Relaxed point defects in Y4O3I4 (Pmm2)

Each is one defect in a periodic cell, named by the atoms that it adds and removes. Nearby atoms may have rearranged, and its site needn't be the most stable one. Unless it was free, the lattice is the bulk crystal's, which may come from another functional.

One Y vacancy (I20O15Y19, charge -3), relaxed in r2SCAN+rVV10:
54
Lattice="7.7834 -7.8023 0 7.7834 0 -9.1707 3.8917 7.8023 9.1707" pbc="T T T"
Y 11.682 -3.899 -9.068
I 13.582 -5.798 -7.314
I 9.776 -1.997 -7.319
I 7.775 -3.808 -4.102
I 3.963 -0.006 -4.117
I 7.815 0.048 -4.07
I 11.673 -0.037 -4.053
I 11.672 -3.906 -3.984
I 15.554 -3.889 -3.996
Y 5.821 -1.967 -2.171
Y 9.725 -1.956 -2.177
Y 13.632 -1.942 -2.175
Y 5.822 1.939 -2.186
Y 9.731 1.959 -2.173
Y 13.635 1.964 -2.16
Y 9.682 -5.895 -2.133
Y 17.559 -1.912 -2.121
O 7.785 -5.539 -1.244
O 2.092 -0.001 -1.208
O 17.363 0 -1.205
O 11.675 5.54 -1.233
O 11.708 -5.777 -1.072
O 3.919 -2.024 -1.065
O 7.786 -1.996 -1.082
O 11.68 -1.985 -1.074
O 15.533 -2.027 -1.067
O 5.83 -0.005 -1.076
O 9.729 0.001 -1.07
O 13.628 0.003 -1.066
O 7.777 1.986 -1.08
O 11.674 1.996 -1.073
O 15.541 2.024 -1.054
Y 3.824 -0.006 -0.009
Y 7.767 -0.007 -0.009
Y 11.689 0.006 -0.002
Y 15.636 0.004 0
Y 7.771 -3.919 0.095
Y 11.662 -3.904 0.07
Y 7.79 3.899 0.071
Y 11.675 3.919 0.104
I 1.981 1.993 1.836
I 9.691 5.802 1.835
I 13.59 -1.971 1.898
I 5.869 -1.913 1.906
I 9.73 -1.932 1.89
I 9.72 1.926 1.89
I 13.594 1.912 1.914
I 5.867 1.964 1.887
I 7.736 0.007 5.07
I 11.677 -0.003 5.096
I 3.884 3.812 5.085
I 7.774 3.893 5.181
Y 9.767 1.918 7.048
Y 5.796 5.882 7.047

One Y vacancy (I20O15Y19, charge -2, atomic moments summing to 0.5 μB), loosely relaxed in r2SCAN+rVV10:
54
Lattice="7.7834 -7.8023 0 7.7834 0 -9.1707 3.8917 7.8023 9.1707" pbc="T T T"
Y 11.591 -3.902 -9.029
I 13.586 -5.781 -7.324
I 9.78 -1.986 -7.312
I 7.776 -3.789 -4.11
I 3.964 -0.004 -4.119
I 7.818 0.047 -4.068
I 11.664 -3.902 -3.975
I 15.551 -3.896 -4.003
I 11.664 -0.043 -4.046
Y 9.723 -1.955 -2.172
Y 5.828 -1.886 -2.233
Y 13.631 -1.944 -2.174
Y 5.82 1.966 -2.189
Y 9.728 1.951 -2.175
Y 13.634 1.957 -2.163
Y 9.671 -5.892 -2.108
Y 17.556 -1.953 -2.14
O 7.73 -5.463 -1.247
O 2.105 -0.014 -1.215
O 17.366 -0.019 -1.231
O 11.675 5.517 -1.244
O 11.7 -5.772 -1.065
O 3.963 -2.063 -1.068
O 7.747 -2.02 -1.079
O 11.677 -1.986 -1.068
O 15.536 -2.033 -1.069
O 5.828 0.003 -1.098
O 9.718 -0.011 -1.064
O 13.639 0.01 -1.063
O 7.774 1.987 -1.076
O 11.674 1.99 -1.076
O 15.582 2.053 -1.062
Y 3.836 -0.002 -0.005
Y 7.764 0.004 -0.001
Y 11.69 0.006 0.003
Y 15.642 -0.01 0.002
Y 11.678 -3.898 0.093
Y 7.78 3.899 0.087
Y 11.668 3.907 0.118
Y 7.849 -3.902 0.151
I 1.99 1.999 1.844
I 9.677 5.805 1.846
I 13.591 -1.959 1.905
I 5.873 -1.913 1.9
I 9.738 -1.911 1.907
I 5.87 1.942 1.886
I 9.722 1.914 1.894
I 13.588 1.904 1.91
I 7.722 0.007 5.06
I 11.69 0.014 5.099
I 3.886 3.799 5.066
I 7.793 3.896 5.181
Y 9.764 1.842 6.993
Y 5.794 5.864 7.042

One O vacancy (I20O14Y20, charge -2), loosely relaxed in r2SCAN+rVV10:
54
Lattice="7.7834 -7.8023 0 7.7834 0 -9.1707 3.8917 7.8023 9.1707" pbc="T T T"
Y 11.665 -3.903 -9.133
I 13.623 -5.863 -7.295
I 9.715 -1.939 -7.297
I 3.894 -0.001 -4.061
I 7.789 -0.012 -4.091
I 11.69 0 -4.093
I 7.768 -3.893 -4.035
I 11.676 -3.918 -4.026
I 15.576 -3.892 -4.028
Y 9.728 -5.814 -2.195
Y 13.61 -1.952 -2.198
Y 17.514 -1.99 -2.19
Y 5.846 -1.945 -2.18
Y 9.734 -1.919 -2.214
Y 9.732 1.922 -2.211
Y 13.616 1.946 -2.19
Y 5.854 1.95 -2.196
O 7.778 -5.81 -1.087
O 11.685 -5.804 -1.085
O 3.891 -1.978 -1.078
O 7.805 -1.957 -1.085
O 11.66 -1.965 -1.093
O 15.563 -1.997 -1.085
O 1.947 0.007 -1.072
O 5.829 0.006 -1.063
O 13.635 -0.005 -1.072
O 17.515 -0.008 -1.072
O 7.809 1.958 -1.091
O 11.663 1.96 -1.088
O 15.574 1.979 -1.08
O 11.686 5.808 -1.089
Y 7.809 -3.887 0.042
Y 11.658 -3.892 0.039
Y 3.892 0.01 -0.006
Y 7.8 -0.001 0.032
Y 11.662 -0.004 0.02
Y 15.568 -0.009 -0.007
Y 7.801 3.891 0.038
Y 11.653 3.884 0.041
I 13.634 -1.952 1.886
I 5.828 -1.949 1.888
I 9.729 -1.939 1.897
I 9.718 1.934 1.9
I 13.636 1.947 1.89
I 1.944 1.951 1.895
I 5.826 1.956 1.885
I 9.737 5.854 1.881
I 7.792 0.004 5.098
I 11.688 0.004 5.094
I 3.91 3.895 5.141
I 7.787 3.889 5.149
Y 9.732 1.949 6.966
Y 5.839 5.849 6.969
Y 11.676 0.001 9.157

One O vacancy (I20O14Y20, charge -1, atomic moments summing to 0.6 μB), relaxed in r2SCAN+rVV10:
54
Lattice="7.7834 -7.8023 0 7.7834 0 -9.1707 3.8917 7.8023 9.1707" pbc="T T T"
Y 11.672 -3.903 -9.124
I 13.621 -5.851 -7.293
I 9.728 -1.951 -7.295
I 3.9 -0.008 -4.07
I 7.8 -0.002 -4.072
I 11.681 -0.003 -4.071
I 7.77 -3.901 -4.021
I 11.68 -3.907 -4.019
I 15.563 -3.9 -4.024
Y 9.731 -5.833 -2.2
Y 17.513 -1.971 -2.198
Y 5.851 -1.936 -2.189
Y 9.73 -1.928 -2.212
Y 13.611 -1.946 -2.196
Y 5.852 1.943 -2.195
Y 9.731 1.924 -2.213
Y 13.612 1.934 -2.195
O 7.783 -5.804 -1.088
O 11.683 -5.802 -1.088
O 3.895 -1.989 -1.085
O 7.808 -1.962 -1.083
O 11.656 -1.968 -1.087
O 15.566 -2.001 -1.089
O 1.947 0.005 -1.08
O 5.831 0.003 -1.074
O 13.632 -0.004 -1.078
O 17.515 -0.006 -1.081
O 7.812 1.964 -1.087
O 11.658 1.964 -1.085
O 15.569 1.988 -1.086
O 11.681 5.804 -1.089
Y 7.795 -3.89 0.049
Y 11.669 -3.894 0.048
Y 3.892 0.007 -0.008
Y 7.777 0.001 0.038
Y 11.683 -0.004 0.028
Y 15.571 -0.007 -0.008
Y 7.788 3.891 0.047
Y 11.661 3.889 0.049
I 5.831 -1.963 1.883
I 13.633 -1.963 1.886
I 9.733 -1.934 1.867
I 9.726 1.936 1.866
I 1.944 1.959 1.883
I 5.83 1.967 1.884
I 13.629 1.959 1.888
I 9.73 5.841 1.881
I 7.794 0.004 5.097
I 11.684 0.004 5.098
I 3.905 3.902 5.152
I 7.785 3.896 5.161
Y 9.731 1.946 6.97
Y 5.839 5.854 6.971
Y 11.677 0 9.158

One I vacancy (I19O15Y20, charge +1), loosely relaxed in r2SCAN+rVV10:
54
Lattice="7.7834 -7.8023 0 7.7834 0 -9.1707 3.8917 7.8023 9.1707" pbc="T T T"
Y 11.679 -3.89 -9.126
I 13.867 -5.863 -7.26
I 9.745 -1.676 -7.254
I 3.893 0.01 -4.079
I 7.81 0.018 -4.097
I 11.676 0.023 -4.073
I 7.791 -3.906 -4.005
I 11.668 -3.887 -3.998
I 15.576 -3.912 -4.011
Y 5.849 -1.938 -2.264
Y 9.73 -5.866 -2.179
Y 17.496 -1.967 -2.222
Y 9.734 -1.913 -2.237
Y 13.629 -1.922 -2.227
Y 5.844 1.941 -2.22
Y 9.729 1.95 -2.181
Y 13.626 1.952 -2.194
O 3.909 -2.007 -1.115
O 7.788 -1.987 -1.124
O 11.68 -1.968 -1.118
O 15.562 -1.999 -1.095
O 5.854 -0.008 -1.119
O 9.73 -0.001 -1.071
O 13.631 0.013 -1.079
O 17.496 -0.017 -1.109
O 7.767 1.995 -1.073
O 11.681 2.001 -1.067
O 15.587 2.004 -1.072
O 11.669 5.787 -1.101
O 7.788 -5.817 -1.049
O 1.948 0.011 -1.037
O 3.891 1.994 -1.048
Y 7.752 -3.879 -0.003
Y 11.731 -3.865 -0.006
Y 3.942 -0.047 -0.049
Y 7.783 -0.013 -0.019
Y 11.684 0.002 -0.004
Y 15.568 -0.008 -0.006
Y 11.63 7.749 -0.043
Y 7.777 3.907 0.052
Y 11.659 3.901 0.068
I 9.73 -2.196 1.899
I 5.846 -1.956 1.87
I 13.62 -1.909 1.88
I 5.587 1.945 1.908
I 9.678 1.851 1.89
I 13.688 2.037 1.897
I 9.734 5.824 1.883
I 7.792 -0.003 5.076
I 11.687 -0.016 5.102
I 3.883 3.908 5.173
I 7.778 3.901 5.154
Y 9.724 1.93 6.951
Y 5.838 5.855 6.97

One I vacancy (I19O15Y20, charge -1), loosely relaxed in r2SCAN+rVV10:
54
Lattice="7.7834 -7.8023 0 7.7834 0 -9.1707 3.8917 7.8023 9.1707" pbc="T T T"
Y 11.692 -3.886 -9.119
I 13.782 -5.86 -7.28
I 9.735 -1.756 -7.284
I 3.932 -0.03 -4.1
I 7.825 0.019 -4.089
I 11.686 0.025 -4.06
I 7.771 -3.883 -4.045
I 11.686 -3.873 -4.038
I 15.592 -3.904 -4.007
Y 5.843 -1.95 -2.192
Y 13.611 -1.963 -2.175
Y 9.732 -1.938 -2.223
Y 17.521 -1.936 -2.181
Y 5.873 1.937 -2.24
Y 9.736 1.942 -2.175
Y 13.614 1.938 -2.173
Y 9.733 -5.804 -2.129
O 7.712 -5.797 -1.185
O 11.757 -5.8 -1.183
O 1.95 -0.016 -1.173
O 3.892 -2 -1.099
O 7.796 -1.997 -1.1
O 11.67 -1.995 -1.087
O 15.569 -1.999 -1.078
O 5.856 -0.001 -1.094
O 9.734 -0.005 -1.066
O 13.623 -0.005 -1.059
O 17.502 0.004 -1.083
O 7.798 1.989 -1.065
O 11.678 1.996 -1.05
O 15.557 1.998 -1.061
O 11.683 5.806 -1.084
Y 7.832 -7.735 -0.04
Y 11.616 -3.952 0.037
Y 7.838 -3.945 0.035
Y 7.775 -0.024 -0.009
Y 11.673 -0.023 0.008
Y 15.582 -0.002 0.005
Y 3.859 0.054 -0.048
Y 7.765 3.893 0.056
Y 11.68 3.921 0.07
I 9.73 -2.076 1.897
I 5.848 -1.956 1.865
I 13.622 -1.935 1.88
I 9.696 1.898 1.898
I 5.679 1.956 1.885
I 13.653 2.014 1.908
I 9.728 5.822 1.873
I 7.768 -0.017 5.101
I 11.662 -0.037 5.076
I 7.755 3.874 5.148
I 3.884 3.882 5.177
Y 9.699 1.944 6.939
Y 5.838 5.853 6.953

One I vacancy (I19O15Y20, charge +2, atomic moments summing to 0.5 μB), loosely relaxed in r2SCAN+rVV10:
54
Lattice="7.7834 -7.8023 0 7.7834 0 -9.1707 3.8917 7.8023 9.1707" pbc="T T T"
Y 11.682 -3.892 -9.109
I 9.742 -1.687 -7.258
I 13.86 -5.867 -7.246
I 3.9 0.017 -4.083
I 7.798 0.009 -4.096
I 11.686 0.021 -4.075
I 7.803 -3.917 -4.002
I 11.666 -3.897 -3.992
I 15.554 -3.906 -4.008
Y 5.842 -1.942 -2.266
Y 9.738 -1.847 -2.28
Y 9.731 -5.934 -2.239
Y 17.499 -1.961 -2.224
Y 13.635 -1.911 -2.229
Y 5.85 1.94 -2.224
Y 9.73 1.97 -2.189
Y 13.624 1.951 -2.195
O 3.909 -2.015 -1.117
O 7.81 -2.004 -1.131
O 11.655 -1.992 -1.118
O 15.562 -2.001 -1.09
O 1.951 0.002 -1.063
O 5.851 -0.006 -1.13
O 9.726 0.007 -1.086
O 13.623 0.006 -1.078
O 17.507 -0.006 -1.104
O 7.762 2.006 -1.072
O 11.678 2.004 -1.064
O 15.592 2.008 -1.072
O 11.669 5.783 -1.095
O 7.833 -5.782 -1.04
O 11.638 -5.774 -1.042
Y 7.68 -3.872 0.018
Y 11.781 -3.864 0.023
Y 3.937 -0.055 -0.048
Y 7.783 -0.004 -0.016
Y 11.68 0.01 0.002
Y 15.568 -0.007 -0.001
Y 11.639 7.742 -0.036
Y 7.782 3.912 0.073
Y 11.667 3.899 0.085
I 9.734 -2.225 1.868
I 5.851 -1.945 1.871
I 13.623 -1.911 1.888
I 5.601 1.943 1.921
I 9.674 1.856 1.904
I 13.679 2.034 1.904
I 9.729 5.818 1.888
I 7.791 0.008 5.086
I 11.686 0.002 5.1
I 3.888 3.897 5.168
I 7.787 3.892 5.15
Y 9.72 1.921 6.947
Y 5.832 5.834 6.962

One interstitial Y atom (I20O15Y21, charge +3), loosely relaxed in r2SCAN+rVV10:
56
Lattice="7.7834 -7.8023 0 7.7834 0 -9.1707 3.8917 7.8023 9.1707" pbc="T T T"
Y 11.717 -3.915 -9.142
I 9.849 -1.935 -7.277
I 13.819 -5.777 -7.198
I 3.965 -0.018 -4.12
I 11.762 0.04 -4.065
I 7.887 0.143 -4.111
I 7.787 -3.872 -4.033
I 11.682 -3.886 -3.967
I 15.362 -3.882 -3.378
Y 9.764 -5.904 -2.277
Y 5.854 -1.956 -2.295
Y 9.782 -1.895 -2.23
Y 5.795 1.816 -2.172
Y 13.667 1.966 -2.194
Y 17.528 -1.893 -2.138
Y 13.579 -1.803 -2.138
Y 9.759 1.914 -2.129
O 7.821 -5.87 -1.158
O 7.815 -1.944 -1.165
O 3.94 -2.038 -1.119
O 5.851 -0.071 -1.072
O 1.991 -0.039 -1.118
O 3.899 1.963 -1.071
O 15.627 1.995 -1.087
O 11.719 2.066 -1.089
O 11.715 5.764 -1.12
O 11.697 -1.956 -1.03
O 15.559 -1.955 -1.006
O 9.782 0.012 -1.034
O 17.539 0.015 -1.043
O 13.649 0.078 -1.033
O 7.775 1.974 -1.026
Y 7.768 -3.908 -0.214
Y 11.706 -3.907 0.017
Y 3.917 -0.07 -0.038
Y 7.801 0.007 0.001
Y 11.731 0.09 0.045
Y 15.593 0.006 0.052
Y 7.792 3.904 0.103
Y 11.749 3.922 0.125
I 9.844 -1.853 1.827
I 2.076 1.837 1.795
I 13.643 -1.981 1.902
I 5.851 1.882 1.88
I 9.777 1.978 1.903
I 13.73 1.969 1.923
I 9.796 5.894 1.893
I 6.031 -2.051 1.985
Y 8.303 -3.929 3.114
I 3.477 3.899 4.961
I 7.857 -0.102 5.082
I 11.739 -0.026 5.067
I 7.671 3.853 5.095
Y 9.747 1.898 6.896
Y 5.874 5.849 6.928
Y 3.937 7.763 9.129

One interstitial Y atom (I20O15Y21, charge +2, atomic moments summing to 0.7 μB), loosely relaxed in r2SCAN+rVV10:
56
Lattice="7.7834 -7.8023 0 7.7834 0 -9.1707 3.8917 7.8023 9.1707" pbc="T T T"
I 9.843 -2.024 -7.292
I 13.79 -5.783 -7.239
I 3.946 0.01 -4.108
I 7.852 0.114 -4.084
I 7.793 -3.871 -4.015
I 11.695 -3.893 -3.968
I 11.744 -0.014 -4.043
I 15.4 -3.874 -3.562
Y 9.759 -5.901 -2.257
Y 5.835 -1.906 -2.31
Y 9.774 -1.887 -2.22
Y 13.647 1.943 -2.215
Y 13.575 -1.891 -2.109
Y 17.528 -1.921 -2.143
Y 5.793 1.906 -2.134
Y 9.757 1.931 -2.132
O 7.809 -5.887 -1.159
O 7.801 -1.907 -1.166
O 3.929 -2.019 -1.132
O 1.983 -0.034 -1.101
O 5.838 -0.029 -1.076
O 17.53 0.002 -1.056
O 11.719 2.035 -1.082
O 15.607 1.978 -1.106
O 11.712 5.787 -1.106
O 11.665 -1.97 -1.007
O 15.566 -1.977 -1.031
O 9.772 0.022 -1.024
O 13.64 0.039 -1.048
O 3.869 1.977 -1.04
O 7.782 1.992 -1.045
Y 7.695 -3.897 -0.28
Y 3.919 -3.918 -0.009
Y 3.912 -0.06 -0.032
Y 7.794 0.023 -0.003
Y 15.583 -0.007 0.027
Y 11.728 0.072 0.04
Y 11.67 -3.907 0.07
Y 7.784 3.907 0.112
Y 11.736 3.915 0.092
I 6.001 -2.022 1.947
I 13.664 -1.989 1.906
I 5.885 1.895 1.894
I 13.729 1.94 1.908
I 9.785 2.041 1.895
I 9.794 5.927 1.896
I 9.923 -1.677 2.009
I 2.176 1.648 1.993
Y 8.357 -3.94 2.856
I 7.819 -0.074 5.094
I 11.735 -0.014 5.078
I 3.687 3.886 5.073
I 7.722 3.865 5.107
Y 9.727 1.875 6.88
Y 5.859 5.851 6.924
Y 3.927 7.769 9.14

One interstitial O atom (I20O16Y20, charge +2), loosely relaxed in r2SCAN+rVV10:
56
Lattice="7.7834 -7.8023 0 7.7834 0 -9.1707 3.8917 7.8023 9.1707" pbc="T T T"
O 15.563 -6.762 -7.516
I 9.739 -1.934 -7.241
I 12.879 -5.685 -6.916
I 7.767 0.052 -4.22
I 15.537 -3.873 -4.13
I 3.827 -0.002 -4.063
I 11.762 -0.03 -4.104
I 7.767 -3.952 -3.935
I 11.538 -3.901 -3.911
Y 5.874 -1.753 -2.307
Y 9.674 -1.76 -2.329
Y 9.74 1.985 -2.305
Y 9.686 -6.015 -2.198
Y 17.518 -1.999 -2.24
Y 13.618 -1.933 -2.206
Y 13.659 1.945 -2.203
Y 5.816 2.017 -2.234
O 7.769 -1.858 -1.308
O 9.748 0.059 -1.185
O 7.787 2.026 -1.206
O 11.687 1.994 -1.174
O 11.689 5.66 -1.165
O 4.002 -2.1 -1.061
O 11.605 -2.062 -1.095
O 15.572 -2.013 -1.12
O 1.998 -0.057 -1.076
O 13.65 0.004 -1.087
O 17.511 -0.037 -1.096
O 5.777 0.093 -1.147
O 7.796 -5.698 -0.954
O 11.558 -5.681 -1.043
O 15.696 2.095 -1.036
Y 7.796 0.01 -0.093
Y 11.657 0.014 -0.052
Y 3.916 0 0.035
Y 15.583 -0.025 0.016
Y 11.626 3.841 0.047
Y 7.837 3.881 0.03
Y 11.685 7.629 0.02
Y 11.919 -3.865 0.193
Y 15.341 3.906 0.226
Y 7.778 -4.851 1.158
I 9.678 -2.043 1.713
I 5.9 -2.016 1.75
I 6.103 1.906 1.839
I 9.728 1.883 1.819
I 13.659 -1.928 1.916
I 13.363 1.906 1.862
I 9.711 5.814 1.864
I 2.692 2.109 2.202
I 7.824 0.023 5.09
I 11.679 -0.01 5.11
I 4 3.911 5.137
I 7.886 3.885 5.202
Y 9.78 1.792 6.954
Y 5.884 5.767 6.986

One interstitial O atom (I20O16Y20, charge -2), loosely relaxed in r2SCAN+rVV10:
56
Lattice="7.7834 -7.8023 0 7.7834 0 -9.1707 3.8917 7.8023 9.1707" pbc="T T T"
Y 11.662 -3.906 -9.129
I 13.576 -5.874 -7.32
I 9.74 -1.946 -7.263
I 14.884 -3.894 -4.36
I 3.897 -0.002 -4.072
I 11.672 -0.018 -4.062
I 11.409 -3.904 -3.963
I 7.805 -0.004 -4.048
I 7.776 -3.894 -3.937
O 9.692 3.893 -3.006
Y 9.71 -5.86 -2.169
Y 17.526 -2.067 -2.188
Y 13.61 -1.974 -2.23
Y 5.857 -1.939 -2.175
Y 9.714 -1.926 -2.155
Y 5.827 1.996 -2.221
Y 13.636 1.974 -2.235
Y 9.739 2.056 -2.183
O 11.664 -5.8 -1.075
O 3.906 -1.991 -1.083
O 11.676 -1.995 -1.074
O 15.532 -2.031 -1.105
O 1.95 -0.013 -1.078
O 5.838 0.022 -1.103
O 13.621 0.002 -1.118
O 7.747 2.04 -1.094
O 11.729 2.031 -1.089
O 15.569 1.994 -1.088
O 11.729 5.765 -1.081
O 7.797 -5.81 -1.038
O 7.777 -1.992 -1.042
O 9.73 -0.024 -1.019
O 17.525 0.015 -1.039
Y 3.899 0.004 -0.023
Y 7.782 0.038 -0.015
Y 11.691 0.018 -0.032
Y 15.564 -0.02 -0.049
Y 11.677 7.767 -0.007
Y 7.781 -3.901 0.096
Y 11.678 -3.894 0.059
Y 7.793 3.909 0.089
Y 11.687 3.894 0.104
I 5.805 -1.916 1.838
I 9.736 -1.976 1.926
I 13.654 -1.904 1.85
I 1.945 1.943 1.916
I 5.86 1.948 1.855
I 9.739 1.926 1.917
I 13.616 1.959 1.893
I 9.75 5.853 1.917
I 4.535 3.913 4.834
I 7.801 0.01 5.103
I 11.682 0.02 5.123
I 8.03 3.9 5.206
Y 9.749 1.923 7.009
Y 5.853 5.817 6.954

One interstitial I atom (I21O15Y20, charge +1), relaxed in r2SCAN+rVV10:
56
Lattice="7.7834 -7.8023 0 7.7834 0 -9.1707 3.8917 7.8023 9.1707" pbc="T T T"
Y 11.713 -3.93 -9.126
I 13.658 -5.843 -7.276
I 9.761 -2.03 -7.315
I 11.906 -0.262 -4.259
I 15.662 -3.817 -4.171
I 11.666 -3.987 -4.089
I 3.913 -0.056 -4.103
I 7.851 -0.025 -4.121
I 7.82 -3.957 -4.024
Y 10.242 1.775 -2.833
Y 5.592 1.916 -2.264
Y 13.757 1.89 -2.266
Y 9.705 -5.926 -2.212
Y 5.863 -1.991 -2.232
Y 9.772 -2.036 -2.24
Y 17.52 -1.975 -2.16
Y 13.679 -2.054 -2.111
O 11.746 1.942 -1.269
O 9.771 -0.136 -1.169
O 7.813 -5.87 -1.073
O 7.804 -2.13 -1.113
O 3.932 -2.035 -1.107
O 11.689 -2.022 -1.09
O 1.966 -0.065 -1.075
O 5.879 -0.033 -1.089
O 13.67 -0.034 -1.105
O 17.55 -0.035 -1.054
O 3.822 1.911 -1.055
O 15.635 1.983 -1.112
I 8.164 2.236 -1.093
O 11.705 5.745 -1.098
O 13.573 -3.945 -1.02
O 15.611 -1.978 -0.944
Y 11.667 -0.013 -0.087
Y 3.913 -0.077 0.013
Y 15.604 0.066 0.023
Y 11.709 3.822 -0.017
Y 11.713 7.738 0.011
Y 7.797 -4.001 0.077
Y 11.683 -3.94 0.073
Y 7.831 -0.336 0.082
Y 7.723 4.34 0.631
I 13.681 1.964 1.823
I 5.853 -2.002 1.886
I 9.748 -2.029 1.9
I 1.99 1.88 1.917
I 5.915 1.936 1.933
I 9.9 1.941 1.987
I 9.845 5.96 2.042
I 13.489 -1.775 2.056
I 4.094 3.925 4.991
I 11.71 -0.057 5.116
I 7.881 -0.012 5.105
I 7.873 3.885 5.131
Y 9.788 1.893 6.947
Y 5.874 5.823 6.962

One interstitial I atom (I21O15Y20, charge +3), loosely relaxed in r2SCAN+rVV10:
56
Lattice="7.7834 -7.8023 0 7.7834 0 -9.1707 3.8917 7.8023 9.1707" pbc="T T T"
Y 11.779 -3.935 -9.11
I 13.724 -5.946 -7.269
I 9.743 -2.043 -7.322
I 12.02 -0.384 -4.352
I 15.46 -3.823 -4.154
I 7.85 -0.051 -4.145
I 11.65 -4.069 -4.031
I 7.809 -4.004 -4.021
I 3.99 -0.058 -4.035
Y 10.268 1.37 -2.899
Y 9.778 -2.15 -2.267
Y 13.801 1.869 -2.266
Y 9.738 -5.999 -2.209
Y 5.921 -1.983 -2.225
Y 17.454 -1.937 -2.158
Y 5.76 1.982 -2.181
Y 13.681 -2.055 -2.122
O 9.802 -0.109 -1.294
O 11.78 1.878 -1.296
O 7.834 -5.919 -1.064
O 7.862 -2.107 -1.106
O 11.686 -2.067 -1.085
O 3.991 -2.032 -1.111
O 1.966 -0.142 -1.052
O 13.691 -0.061 -1.098
O 17.548 -0.074 -1.061
O 6.054 0.074 -1.08
O 3.889 1.887 -1.069
O 15.669 1.97 -1.102
O 11.586 5.561 -1.064
I 8.81 2.806 -0.964
O 13.628 -3.954 -0.89
O 15.578 -1.994 -0.864
Y 11.71 -0.059 -0.077
Y 7.952 -0.247 0.034
Y 3.961 -0.088 -0.005
Y 11.71 7.691 0.03
Y 7.81 -4.027 0.068
Y 11.589 -3.99 0.084
Y 15.626 0.079 0.056
Y 11.847 3.691 0.083
Y 7.242 4.398 0.75
I 5.887 -2.004 1.805
I 9.68 -2.164 1.868
I 2.041 1.802 1.911
I 13.806 1.998 1.86
I 5.998 1.884 1.969
I 9.751 5.694 1.982
I 10.09 1.56 2.086
I 13.321 -1.63 2.219
I 7.933 -0.034 5.118
I 3.934 3.788 5.064
I 7.834 3.874 5.135
I 11.733 -0.164 5.217
Y 9.815 1.885 6.943
Y 5.874 5.751 7.005

One interstitial I atom (I21O15Y20, charge -1), loosely relaxed in r2SCAN+rVV10:
56
Lattice="7.7834 -7.8023 0 7.7834 0 -9.1707 3.8917 7.8023 9.1707" pbc="T T T"
I 13.377 -6.061 -7.393
I 9.684 -2.074 -7.342
I 3.908 -0.018 -4.104
I 11.675 -0.015 -4.06
I 7.803 0.08 -4.097
I 7.816 -3.874 -4.038
I 11.761 -3.902 -4.022
I 15.552 -3.923 -3.241
Y 13.602 1.952 -2.254
Y 9.736 -5.865 -2.245
Y 5.848 -1.963 -2.245
Y 9.75 -1.941 -2.195
Y 13.609 -1.918 -2.13
Y 17.515 -1.919 -2.137
Y 5.84 1.898 -2.128
Y 9.724 1.899 -2.118
O 3.87 -2.053 -1.202
O 1.921 -0.036 -1.19
O 15.553 2.014 -1.177
O 7.797 -5.83 -1.12
O 11.665 -5.811 -1.122
O 7.793 -2.003 -1.098
O 11.681 -2.008 -1.08
O 5.843 -0.056 -1.118
O 9.742 -0.03 -1.066
O 13.611 0.043 -1.111
O 17.527 0.026 -1.108
O 11.684 2.011 -1.101
O 11.687 5.798 -1.111
O 15.569 -1.91 -0.983
O 7.782 1.883 -0.952
Y 3.864 -0.053 -0.11
Y 7.781 -3.925 -0.014
Y 11.702 0.031 0.001
Y 15.549 0.037 -0.009
Y 7.783 3.9 0.047
Y 15.546 3.889 0.003
Y 11.678 -3.915 0.071
Y 7.781 -0.053 0.053
Y 11.67 3.899 0.061
I 5.551 -1.695 1.793
I 10.026 -1.672 1.839
I 2.172 1.617 1.779
I 13.718 -1.938 1.871
I 13.566 1.94 1.866
I 5.882 2.042 1.87
I 9.721 2.031 1.879
I 9.778 5.836 1.862
I 7.837 -3.876 2.898
I 7.789 -0.114 5.06
I 11.682 0.03 5.062
I 7.767 3.85 5.071
I 3.785 3.898 5.125
Y 9.729 1.929 6.927
Y 5.809 5.824 6.89
Y 3.91 7.792 9.142

One interstitial I atom (I21O15Y20, charge -3), loosely relaxed in r2SCAN+rVV10:
56
Lattice="7.7834 -7.8023 0 7.7834 0 -9.1707 3.8917 7.8023 9.1707" pbc="T T T"
Y 11.676 -3.909 -9.057
Y 7.824 -0.018 -9.12
I 13.567 -5.939 -7.326
I 9.731 -1.947 -7.225
I 14.413 -4.294 -4.327
I 11.207 -3.768 -3.993
I 7.805 -0.095 -4.036
I 11.668 -0.007 -4.044
I 3.9 0.067 -4.012
I 7.778 -4.007 -3.889
Y 13.577 -2.003 -2.204
Y 9.687 -1.927 -2.15
Y 9.742 2.054 -2.239
Y 9.712 -5.864 -2.15
Y 5.872 -1.957 -2.12
Y 5.773 1.949 -2.076
Y 13.683 1.938 -2.132
Y 17.535 -1.925 -2.028
O 11.662 -1.969 -1.067
O 15.531 -2.006 -1.076
O 9.728 0.07 -1.101
O 7.8 2.023 -1.111
O 11.685 2.02 -1.103
O 7.803 -5.839 -0.998
O 3.917 -1.992 -1.017
O 7.785 -1.972 -1.012
O 1.964 -0.028 -1.015
O 5.834 -0.01 -0.999
O 13.621 -0.024 -1.032
O 17.528 0.014 -0.962
O 3.842 1.985 -0.999
O 15.597 1.975 -1.022
O 11.739 5.792 -1.047
Y 7.81 0.05 -0.01
Y 11.661 0.034 -0.04
Y 15.547 -0.019 0.033
Y 7.777 -3.906 0.104
Y 11.66 -3.875 0.082
Y 3.881 -0.021 0.054
Y 7.791 3.9 0.083
Y 11.698 3.888 0.098
I 9.751 -1.797 1.725
I 5.891 1.899 1.831
I 5.843 -1.964 1.915
I 13.637 -1.944 1.891
I 13.599 1.94 1.925
I 1.942 1.956 1.926
I 9.739 1.977 1.912
I 9.745 5.838 1.911
I 9.679 -3.385 4.728
I 4.96 3.617 4.866
I 7.773 0.04 5.162
I 11.714 -0.045 5.178
I 8.221 4.033 5.186
Y 9.756 1.956 7.049
Y 5.9 5.792 6.993
